Relaxed structures from a DFT study of Sn on Hf's site in free-standing monolayer 1T-HfS2

They can include metastable forms and reference structures, such as a clean host or a free molecule. Learned potentials proposed many of the starting structures, and made any amorphous part.

A slab (Hf35S72Sn), relaxed in HSE06:
108
Lattice="21.8967 0 0 -10.9484 18.9631 0 0 0 19" pbc="T T F"
S 5.458 7.352 7.742
S -3.647 10.507 7.748
S -0.014 10.514 7.718
S 3.651 10.534 7.705
S 7.31 10.561 7.742
S -1.814 13.689 7.73
S 1.835 13.718 7.718
S 0.026 16.868 7.749
S 9.124 1.053 7.775
S 12.806 1.063 7.833
S 7.228 4.178 7.802
S 10.939 4.208 7.788
S -1.848 7.319 7.835
S 1.772 7.324 7.802
S 16.43 7.341 7.831
S 9.108 7.384 7.764
S 12.773 7.386 7.788
S 14.597 10.536 7.773
S 10.944 10.616 7.801
S -5.436 13.687 7.797
S 5.491 13.767 7.804
S -3.622 16.828 7.798
S 3.686 16.904 7.838
S 5.407 0.999 7.901
S 14.638 4.19 7.886
S 12.785 13.783 7.9
S -7.145 16.769 7.95
S 1.642 0.271 8.024
S 3.463 4.126 7.996
S 9.104 13.902 7.999
S 11.54 17.416 8.022
S 16.502 1.041 8.061
S 0.006 4.105 8.145
S 18.297 4.15 8.058
S 7.396 16.905 8.15
S 20.137 1.012 8.485
Hf 1.82 9.487 9.14
Hf 0.015 12.633 9.132
Hf 3.641 12.642 9.141
Hf 10.956 0.007 9.213
Hf 9.099 3.151 9.211
Hf 7.295 6.306 9.202
Hf 10.938 6.327 9.192
Hf 3.668 6.352 9.191
Hf -1.845 9.498 9.198
Hf 5.468 9.485 9.156
Hf 9.134 9.493 9.202
Hf 12.768 9.508 9.21
Hf 16.42 9.472 9.211
Hf -7.264 12.629 9.216
Hf -3.623 12.618 9.185
Hf 7.281 12.609 9.193
Hf -1.79 15.791 9.185
Hf 1.8 15.811 9.2
Hf -3.619 18.939 9.219
Hf 5.427 3.123 9.282
Hf 12.754 3.171 9.255
Hf 14.579 6.333 9.254
Hf 18.218 6.311 9.348
Hf -0.079 6.391 9.318
Hf 10.957 12.703 9.282
Hf -5.366 15.74 9.343
Hf 5.373 15.836 9.321
Hf 14.592 0.03 9.351
Hf 16.405 3.171 9.432
Hf -8.934 15.815 9.479
Hf -7.212 18.795 9.482
Hf 18.222 0.016 9.697
Hf 20.046 3.172 9.692
Hf 1.74 3.422 9.787
Hf 8.852 15.744 9.793
Sn -0.001 0 10.331
S 9.105 5.275 10.63
S 7.279 8.439 10.601
S 10.933 8.441 10.63
S 3.652 8.468 10.601
S -5.434 11.568 10.638
S -1.777 11.581 10.612
S 1.83 11.585 10.576
S 5.44 11.565 10.602
S 0.029 14.711 10.613
S -1.786 17.884 10.64
S 7.3 2.096 10.669
S 10.91 2.107 10.657
S 5.469 5.289 10.654
S 12.727 5.295 10.667
S -3.654 8.501 10.676
S 0.018 8.511 10.658
S 14.578 8.462 10.656
S 9.102 11.582 10.654
S 12.783 11.594 10.668
S -3.501 14.663 10.682
S 3.585 14.691 10.66
S 1.758 17.877 10.678
S 3.62 2.039 10.763
S 14.502 2.126 10.781
S 16.359 5.342 10.78
S -7.114 14.609 10.779
S 10.994 14.811 10.762
S -5.259 17.819 10.781
S -1.862 5.48 10.872
S 1.864 5.537 10.883
S 7.082 14.578 10.887
S 5.27 17.834 10.876
S 18.11 2.187 11.05
S -8.614 17.616 11.132
S -0.017 2.577 11.291
S 8.707 17.689 11.295

A slab (Hf35S72Sn, charge -2), relaxed in HSE06:
108
Lattice="21.8967 0 0 -10.9484 18.9631 0 0 0 19" pbc="T T F"
S 1.991 1.15 8.05
S 5.533 1.067 8.056
S 9.139 1.056 8.067
S 12.758 1.056 8.067
S 16.365 1.067 8.056
S 19.906 1.149 8.05
S 7.315 4.223 8.062
S 10.949 4.218 8.065
S 14.582 4.223 8.062
S 0 4.254 8.051
S 3.691 4.257 8.057
S 18.207 4.257 8.057
S -1.825 7.39 8.069
S 1.825 7.39 8.07
S 5.484 7.386 8.068
S 9.127 7.372 8.066
S 12.77 7.372 8.066
S 16.413 7.386 8.067
S -3.646 10.537 8.07
S 0 10.538 8.074
S 3.646 10.537 8.07
S 7.294 10.52 8.068
S 10.949 10.516 8.063
S 14.603 10.52 8.068
S 9.107 13.638 8.058
S 12.79 13.638 8.057
S -5.461 13.687 8.07
S -1.822 13.693 8.074
S 1.822 13.693 8.074
S 5.461 13.687 8.07
S 10.948 16.665 8.052
S -7.264 16.835 8.051
S -3.636 16.848 8.07
S 3.636 16.848 8.07
S 7.264 16.835 8.052
S 0 16.851 8.069
Sn -0.001 0.001 9.49
Hf 3.653 -0.001 9.498
Hf 7.287 -0.001 9.503
Hf 10.949 -0.001 9.504
Hf 14.61 -0.001 9.503
Hf 18.244 -0.001 9.5
Hf -1.826 3.163 9.499
Hf 1.827 3.162 9.499
Hf 5.467 3.155 9.491
Hf 9.122 3.156 9.498
Hf 12.776 3.156 9.498
Hf 16.43 3.156 9.49
Hf -3.643 6.31 9.503
Hf 0 6.311 9.514
Hf 3.644 6.31 9.504
Hf 7.294 6.321 9.498
Hf 10.949 6.321 9.502
Hf 14.603 6.321 9.498
Hf -5.474 9.481 9.505
Hf -1.827 9.477 9.511
Hf 1.828 9.477 9.511
Hf 5.475 9.481 9.505
Hf 9.121 9.485 9.499
Hf 12.776 9.485 9.498
Hf -3.654 12.641 9.512
Hf 0 12.642 9.508
Hf 3.655 12.641 9.512
Hf -7.305 12.652 9.504
Hf 7.305 12.652 9.504
Hf 10.949 12.65 9.492
Hf -9.122 15.8 9.499
Hf -5.482 15.807 9.514
Hf -1.827 15.806 9.511
Hf 1.827 15.806 9.511
Hf 5.482 15.806 9.515
Hf 9.123 15.799 9.5
S 3.683 2.126 10.949
S 7.312 2.114 10.937
S 10.949 2.111 10.939
S 14.586 2.114 10.937
S 18.215 2.126 10.949
S 0 2.292 10.942
S -1.841 5.321 10.946
S 1.841 5.321 10.947
S 5.487 5.274 10.938
S 9.127 5.268 10.936
S 12.771 5.268 10.936
S 16.411 5.274 10.937
S -3.654 8.441 10.941
S 0 8.444 10.945
S 3.654 8.441 10.942
S 7.303 8.425 10.94
S 10.949 8.424 10.936
S 14.595 8.425 10.94
S -5.465 11.577 10.941
S -1.821 11.59 10.944
S 1.821 11.59 10.944
S 5.465 11.577 10.942
S 9.124 11.574 10.938
S 12.774 11.574 10.938
S -7.26 14.708 10.947
S -3.635 14.74 10.945
S 0 14.745 10.944
S 3.635 14.74 10.945
S 7.26 14.708 10.947
S -8.965 17.818 10.941
S 8.964 17.817 10.943
S -5.42 17.897 10.946
S -1.811 17.907 10.941
S 1.811 17.907 10.941
S 5.42 17.896 10.946
S 10.949 14.71 10.95

A slab (Hf35S72Sn, charge +2), relaxed in rev-vdW-DF2:
108
Lattice="21.7761 0 0 -10.888 18.8586 0 0 0 19" pbc="T T F"
S 1.896 1.095 7.87
S 5.442 1.044 8.029
S 19.785 1.134 7.987
S -0.003 4.226 7.989
S 3.625 4.191 8.029
S 14.448 4.218 8.049
S 18.083 4.22 8.021
S 12.668 7.314 8.033
S 16.306 7.341 7.996
S -1.803 7.362 7.981
S 1.842 7.359 8.021
S 10.877 10.404 8.049
S -3.605 10.491 7.976
S 0.043 10.507 8.017
S 14.51 10.451 7.996
S -5.414 13.616 7.981
S -1.767 13.643 8.017
S 12.696 13.551 8.022
S 10.875 16.567 7.989
S -7.23 16.743 7.99
S -3.594 16.775 8.021
S 9.074 1.051 8.07
S 12.692 1.053 8.123
S 16.184 1.141 8.062
S 7.246 4.183 8.064
S 10.862 4.185 8.082
S 5.447 7.333 8.069
S 9.056 7.314 8.082
S 3.673 10.516 8.082
S 7.258 10.465 8.123
S 9.081 13.447 8.063
S 1.884 13.66 8.093
S 0.055 16.782 8.082
S 5.511 13.75 8.249
S 3.775 16.756 8.249
S 7.587 16.952 8.677
Sn 0.017 0.01 9.126
Hf -1.813 3.276 9.429
Hf 0.016 6.331 9.435
Hf -3.625 6.359 9.417
Hf -5.413 9.447 9.419
Hf -1.791 9.461 9.433
Hf -7.194 12.54 9.417
Hf -3.591 12.578 9.434
Hf -8.957 15.651 9.431
Hf -5.398 15.707 9.436
Hf 7.245 0.002 9.496
Hf 10.85 0.016 9.547
Hf 5.42 3.129 9.495
Hf 9.038 3.14 9.528
Hf 1.801 3.151 9.46
Hf 16.217 3.332 9.53
Hf 3.625 6.274 9.496
Hf 7.238 6.257 9.528
Hf 10.855 6.267 9.539
Hf 14.48 6.338 9.486
Hf 1.824 9.438 9.489
Hf 5.439 9.388 9.547
Hf 12.729 9.371 9.486
Hf 10.994 12.378 9.531
Hf 0.023 12.586 9.484
Hf 3.64 12.557 9.548
Hf -1.803 15.719 9.489
Hf 1.807 15.733 9.548
Hf -7.259 18.843 9.461
Hf 14.423 0.029 9.648
Hf 17.887 0.424 9.575
Hf 12.642 3.162 9.562
Hf 9.059 9.367 9.562
Hf 7.237 12.476 9.649
Hf 9.31 15.278 9.579
Hf 5.399 15.69 9.892
S 8.7 17.596 10.484
S -0.06 2.007 10.8
S -9.179 17.804 10.801
S 3.578 2.066 10.909
S 1.781 5.225 10.909
S -1.817 5.298 10.898
S -3.613 8.413 10.886
S -0.005 8.398 10.908
S 14.556 8.404 10.928
S -5.408 11.523 10.886
S -1.804 11.531 10.905
S -7.208 14.636 10.899
S -3.618 14.656 10.909
S -5.473 17.789 10.91
S 7.221 2.08 10.958
S 10.852 2.104 10.999
S 14.493 2.182 11.009
S 18.121 2.31 11.026
S 5.412 5.214 10.958
S 9.053 5.227 10.985
S 12.703 5.273 10.972
S 16.336 5.345 10.951
S 7.248 8.346 10.999
S 3.604 8.362 10.959
S 10.918 8.365 10.972
S 1.814 11.529 10.96
S 5.42 11.479 11.037
S 9.136 11.46 11.009
S 12.797 11.474 10.951
S 11.061 14.537 11.028
S 0.003 14.665 10.961
S -1.844 17.799 10.96
S 1.763 17.813 11.037
S 3.582 14.641 11.13
S 7.371 14.565 11.091
S 5.412 17.96 11.09

A slab (Hf35S72Sn), relaxed in rev-vdW-DF2:
108
Lattice="21.7761 0 0 -10.888 18.8586 0 0 0 19" pbc="T T F"
S 1.847 1.067 8.03
S 19.929 1.067 8.032
S 10.888 16.725 8.03
S 9.077 1.049 8.063
S 12.7 1.049 8.065
S 5.456 1.052 8.056
S 16.319 1.053 8.058
S 0 4.201 8.056
S 3.639 4.199 8.057
S 7.262 4.192 8.064
S 10.889 4.192 8.065
S 14.514 4.193 8.065
S 18.137 4.199 8.058
S -1.817 7.34 8.064
S 1.817 7.34 8.063
S 5.446 7.336 8.063
S 9.075 7.333 8.064
S 12.702 7.333 8.065
S 16.33 7.336 8.066
S -3.628 10.477 8.069
S 0 10.478 8.07
S 3.628 10.477 8.068
S 7.258 10.473 8.063
S 10.889 10.473 8.064
S 14.519 10.473 8.064
S -5.44 13.614 8.06
S -1.813 13.619 8.069
S 1.813 13.619 8.069
S 5.44 13.615 8.061
S 9.072 13.607 8.056
S 12.705 13.607 8.056
S -7.25 16.759 8.054
S -3.622 16.763 8.06
S 0 16.762 8.068
S 3.622 16.763 8.062
S 7.251 16.759 8.055
Hf 3.646 0 9.501
Hf 7.264 0 9.51
Hf 10.888 0 9.516
Hf 14.513 0.001 9.514
Hf 18.128 0.001 9.502
Hf 5.447 3.144 9.517
Hf 9.074 3.144 9.513
Hf 12.701 3.144 9.515
Hf 16.327 3.147 9.518
Hf -1.823 3.157 9.503
Hf 1.823 3.159 9.501
Hf -3.632 6.29 9.513
Hf 0 6.291 9.503
Hf 3.632 6.291 9.512
Hf 7.26 6.286 9.513
Hf 10.888 6.286 9.517
Hf 14.515 6.287 9.515
Hf -5.444 9.429 9.517
Hf -1.814 9.431 9.521
Hf 1.814 9.431 9.519
Hf 5.444 9.429 9.516
Hf 9.074 9.427 9.513
Hf 12.702 9.428 9.514
Hf -7.255 12.568 9.51
Hf -3.628 12.572 9.518
Hf 0 12.572 9.52
Hf 3.628 12.571 9.519
Hf 7.257 12.568 9.51
Hf 10.888 12.567 9.517
Hf -9.065 15.698 9.501
Hf -5.44 15.714 9.499
Hf -1.814 15.714 9.518
Hf 1.813 15.714 9.519
Hf 5.438 15.713 9.5
Hf 9.061 15.7 9.503
Sn -10.887 18.856 9.492
S 0 2.124 10.965
S 3.633 2.097 10.953
S 7.261 2.094 10.962
S 10.888 2.096 10.964
S 14.515 2.095 10.964
S 18.143 2.097 10.954
S -1.815 5.244 10.959
S 1.816 5.244 10.959
S 5.445 5.24 10.962
S 9.073 5.238 10.964
S 12.702 5.239 10.965
S 16.331 5.24 10.964
S -3.63 8.382 10.967
S 0 8.381 10.965
S 3.631 8.381 10.965
S 7.26 8.381 10.963
S 10.888 8.381 10.964
S 14.516 8.381 10.965
S -5.444 11.524 10.965
S -1.815 11.525 10.97
S 1.815 11.525 10.97
S 5.445 11.524 10.965
S 9.072 11.523 10.962
S 12.705 11.523 10.962
S -7.253 14.664 10.956
S -3.63 14.669 10.962
S 0 14.668 10.969
S 3.631 14.668 10.964
S 7.253 14.663 10.958
S 10.889 14.664 10.952
S -9.046 17.795 10.966
S -5.438 17.808 10.956
S -1.815 17.811 10.965
S 1.814 17.811 10.966
S 5.439 17.808 10.958
S 9.047 17.796 10.966

A slab (Hf35S72Sn, charge -1, net moment 1 μB), relaxed in rev-vdW-DF2:
108
Lattice="21.7761 0 0 -10.888 18.8586 0 0 0 19" pbc="T T F"
S 9.08 1.046 8.043
S 12.696 1.046 8.044
S 1.896 1.094 8.035
S 5.473 1.053 8.039
S 16.303 1.054 8.041
S 19.879 1.095 8.035
S -0.001 4.214 8.047
S 3.649 4.213 8.04
S 7.266 4.195 8.037
S 10.888 4.192 8.037
S 14.51 4.195 8.039
S 18.127 4.214 8.042
S 5.446 7.341 8.045
S 9.075 7.334 8.038
S 12.702 7.334 8.039
S 16.33 7.342 8.047
S 7.254 10.472 8.046
S 10.888 10.469 8.04
S 14.523 10.471 8.048
S 9.064 13.592 8.043
S 12.712 13.591 8.044
S 10.888 16.667 8.037
S -7.24 16.751 8.048
S 7.24 16.752 8.048
S -1.814 7.344 8.057
S 1.813 7.344 8.055
S -3.625 10.479 8.058
S -0.001 10.479 8.062
S 3.624 10.479 8.056
S -5.435 13.615 8.057
S -1.813 13.618 8.061
S 1.812 13.618 8.06
S 5.435 13.616 8.055
S -3.622 16.756 8.054
S 0 16.757 8.053
S 3.622 16.757 8.054
Sn 0 -0.001 9.499
Hf 3.642 -0.001 9.499
Hf 7.255 0 9.497
Hf 10.888 0 9.497
Hf 14.521 0 9.499
Hf 18.134 0 9.5
Hf 5.442 3.142 9.488
Hf 9.073 3.141 9.486
Hf 12.703 3.141 9.487
Hf 16.333 3.142 9.49
Hf -1.821 3.153 9.5
Hf 1.821 3.153 9.499
Hf -3.628 6.283 9.501
Hf 0 6.284 9.511
Hf 3.627 6.283 9.499
Hf 7.256 6.286 9.487
Hf 10.888 6.286 9.488
Hf 14.519 6.287 9.489
Hf -5.444 9.429 9.503
Hf -1.816 9.428 9.515
Hf 1.816 9.427 9.513
Hf 5.444 9.429 9.5
Hf 9.072 9.43 9.489
Hf 12.704 9.431 9.49
Hf -7.261 12.576 9.503
Hf -3.632 12.572 9.514
Hf 0 12.572 9.512
Hf 3.631 12.571 9.512
Hf 7.26 12.575 9.501
Hf 10.888 12.573 9.492
Hf -9.068 15.704 9.502
Hf -5.445 15.716 9.51
Hf -1.815 15.718 9.511
Hf 1.815 15.717 9.51
Hf 5.445 15.716 9.51
Hf 9.066 15.704 9.502
S 7.266 2.101 10.942
S 10.888 2.1 10.943
S 14.509 2.101 10.944
S 5.453 5.242 10.943
S 9.075 5.239 10.938
S 12.7 5.239 10.939
S 16.323 5.242 10.946
S 7.263 8.378 10.945
S 10.887 8.378 10.94
S 14.512 8.378 10.947
S 9.074 11.514 10.946
S 12.701 11.514 10.947
S 3.649 2.107 10.951
S 18.127 2.107 10.952
S 0 2.19 10.964
S -1.824 5.266 10.959
S 1.825 5.267 10.958
S -3.634 8.386 10.957
S 0 8.39 10.963
S 3.634 8.386 10.954
S -5.442 11.518 10.957
S -1.813 11.526 10.963
S 1.813 11.526 10.962
S 5.441 11.517 10.955
S -7.238 14.646 10.96
S 7.238 14.645 10.959
S 10.888 14.645 10.954
S -3.622 14.665 10.962
S 0 14.667 10.96
S 3.621 14.664 10.961
S -8.991 17.764 10.965
S -5.414 17.806 10.957
S -1.808 17.813 10.952
S 1.807 17.812 10.952
S 5.414 17.805 10.958
S 8.991 17.764 10.965

A slab (Hf35S72Sn, charge -2), relaxed in rev-vdW-DF2:
108
Lattice="21.7761 0 0 -10.888 18.8586 0 0 0 19" pbc="T T F"
S 9.086 1.047 8.042
S 12.69 1.048 8.044
S 1.967 1.136 8.036
S 5.497 1.059 8.034
S 16.278 1.06 8.036
S 19.806 1.138 8.035
S 0 4.227 8.039
S 3.666 4.231 8.034
S 7.272 4.199 8.033
S 10.888 4.194 8.036
S 14.504 4.198 8.035
S 18.109 4.232 8.036
S 5.45 7.345 8.042
S 9.075 7.333 8.035
S 12.7 7.332 8.036
S 16.325 7.345 8.043
S 7.252 10.467 8.042
S 10.888 10.462 8.034
S 14.524 10.466 8.042
S 9.057 13.569 8.035
S 12.719 13.569 8.034
S 10.888 16.586 8.036
S -7.228 16.745 8.039
S 7.227 16.745 8.04
S -1.813 7.348 8.053
S 1.812 7.348 8.052
S -3.624 10.48 8.051
S 0 10.48 8.058
S 3.623 10.481 8.051
S -5.431 13.615 8.052
S -1.812 13.619 8.058
S 1.812 13.619 8.058
S 5.43 13.616 8.053
S -3.618 16.754 8.052
S 0 16.757 8.051
S 3.618 16.755 8.054
Sn -0.001 0 9.502
Hf 3.64 0 9.499
Hf 7.247 0 9.498
Hf 10.887 0 9.498
Hf 14.528 0 9.501
Hf 18.134 0.001 9.501
Hf 5.437 3.139 9.48
Hf 9.07 3.139 9.485
Hf 12.703 3.139 9.486
Hf 16.336 3.141 9.482
Hf -1.822 3.154 9.501
Hf 1.819 3.153 9.5
Hf -3.624 6.277 9.5
Hf 0 6.28 9.518
Hf 3.623 6.276 9.498
Hf 7.253 6.287 9.484
Hf 10.888 6.287 9.487
Hf 14.522 6.288 9.486
Hf -5.444 9.43 9.498
Hf -1.818 9.425 9.511
Hf 1.818 9.425 9.51
Hf 5.444 9.429 9.497
Hf 9.07 9.433 9.485
Hf 12.705 9.434 9.485
Hf -7.265 12.583 9.498
Hf -3.635 12.571 9.51
Hf 0 12.572 9.507
Hf 3.634 12.572 9.511
Hf 7.264 12.582 9.499
Hf 10.887 12.58 9.481
Hf -9.068 15.705 9.5
Hf -5.449 15.719 9.517
Hf -1.816 15.72 9.51
Hf 1.816 15.72 9.512
Hf 5.449 15.719 9.519
Hf 9.067 15.707 9.501
S 7.271 2.105 10.943
S 10.887 2.102 10.945
S 14.505 2.105 10.946
S 5.458 5.244 10.943
S 9.076 5.24 10.937
S 12.698 5.241 10.938
S 16.317 5.245 10.946
S 7.264 8.378 10.944
S 10.888 8.378 10.937
S 14.511 8.379 10.945
S 9.075 11.51 10.944
S 12.701 11.51 10.944
S 3.662 2.114 10.96
S 18.114 2.114 10.961
S 0 2.275 10.966
S -1.832 5.292 10.964
S 1.831 5.292 10.964
S -3.636 8.394 10.954
S 0 8.398 10.963
S 3.636 8.393 10.953
S -5.437 11.514 10.953
S -1.812 11.527 10.959
S 1.812 11.526 10.959
S 5.437 11.513 10.953
S -7.221 14.627 10.963
S 7.221 14.627 10.964
S 10.888 14.63 10.961
S -3.616 14.66 10.962
S -0.001 14.664 10.96
S 3.615 14.66 10.964
S -8.917 17.721 10.967
S 8.917 17.721 10.967
S -5.39 17.799 10.963
S -1.802 17.811 10.953
S 1.8 17.811 10.955
S 5.389 17.799 10.965
